Relaxed point defects in Ba2AgAsTe2Li2 (P63/mmc)

Each is one defect in a periodic cell, named by the atoms that it adds and removes. Nearby atoms may have rearranged, and its site needn't be the most stable one. Unless it was free, the lattice is the bulk crystal's, which may come from another functional.

One Te vacancy (Ag14As14Ba28Li28Te27), relaxed in r2SCAN+rVV10:
111
Lattice="9.3387 8.0876 0 -21.0121 -4.0438 0 -4.6694 0 24.8473" pbc="T T T"
Li -18.582 -2.749 0.903
Li -11.669 1.349 0.945
Li -7.004 1.347 0.947
Li -2.428 1.292 0.902
Li -4.672 5.387 0.945
Li 4.666 5.396 0.945
Li -0.003 5.501 0.903
Te -11.67 -1.36 1.845
Te -16.357 -1.345 1.845
Te -9.343 2.711 1.847
Te -4.654 2.692 1.847
Te 2.324 6.726 1.847
Te 7.012 6.752 1.845
Ba -14.008 0 4.007
Ba -9.343 0.009 4.014
Ba -4.676 -0.009 4.015
Ba -6.994 4.043 4.014
Ba -2.305 4.027 4.001
Ba 2.306 4.026 4.002
Ba -11.674 4.078 4.001
Ag -0.001 2.695 6.1
As -18.665 -2.703 6.212
Ag -16.34 -1.351 6.209
Ag -11.674 -1.344 6.209
As -7.003 1.348 6.205
As -2.346 1.34 6.208
As -11.675 1.357 6.185
Ag -14.013 2.693 6.209
Ag -9.34 2.698 6.21
Ag -4.669 2.694 6.211
As -4.659 5.388 6.185
As 0 5.404 6.21
As 4.663 5.384 6.185
Ag 2.331 6.737 6.211
Ba -14.008 0 8.415
Ba -9.342 0.007 8.422
Ba -4.674 -0.006 8.422
Ba -6.997 4.043 8.422
Ba -2.315 4.034 8.405
Ba 2.316 4.032 8.405
Ba -11.675 4.066 8.405
Te -11.676 -1.351 10.566
Te -16.345 -1.344 10.566
Te -14.005 2.696 10.566
Te -9.342 2.702 10.568
Te -4.664 2.695 10.569
Te -0.001 2.696 10.582
Te 2.33 6.735 10.568
Li -18.677 -2.694 11.469
Li -16.343 1.348 11.465
Li -11.673 1.348 11.466
Li -7.004 1.348 11.467
Li -2.333 1.346 11.47
Li -4.67 5.391 11.466
Li -0.003 5.391 11.469
Li -16.343 -1.347 13.364
Li -11.675 -1.348 13.364
Li -14.008 2.695 13.364
Li -9.339 2.696 13.364
Li -4.669 2.695 13.365
Li 0 2.696 13.372
Li 2.334 6.739 13.364
Te -18.676 -2.696 14.273
Te -16.343 1.348 14.27
Te -11.673 1.348 14.271
Te -7.004 1.348 14.27
Te -2.335 1.347 14.274
Te -4.67 5.391 14.271
Te -0.001 5.393 14.273
Ba -18.677 0.001 16.418
Ba -14.008 0 16.418
Ba -9.339 0.001 16.419
Ba -4.67 -0.001 16.419
Ba -11.673 4.043 16.419
Ba -7.004 4.044 16.419
Ba -2.335 4.044 16.419
Ag -18.676 -2.696 18.632
As -21.013 -1.347 18.634
As -16.344 -1.347 18.635
As -11.674 -1.346 18.638
Ag -16.341 1.349 18.632
Ag -11.673 1.349 18.632
Ag -7.004 1.349 18.633
Ag -2.333 1.348 18.633
As -14.009 2.695 18.638
As -9.341 2.697 18.638
As -4.671 2.697 18.636
Ag -4.668 5.393 18.633
Ag 0 5.392 18.632
As 2.333 6.741 18.635
Ba -18.678 0 20.835
Ba -14.008 -0.006 20.842
Ba -9.335 0.003 20.842
Ba -4.669 0.004 20.838
Ba -11.679 4.046 20.842
Ba -7.001 4.042 20.838
Ba -2.338 4.042 20.838
Te -23.363 -2.686 23.009
Te -18.682 -2.695 22.992
Te -16.341 1.344 22.992
Te -11.674 1.348 22.997
Te -6.988 1.357 23.009
Te -4.67 5.373 23.009
Te 0.003 5.395 22.992
Li -21.008 -1.337 23.889
Li -16.355 -1.35 23.889
Li -11.665 -1.348 23.89
Li -14.013 2.688 23.89
Li -9.344 2.703 23.89
Li -4.67 2.696 23.935
Li 2.342 6.731 23.889
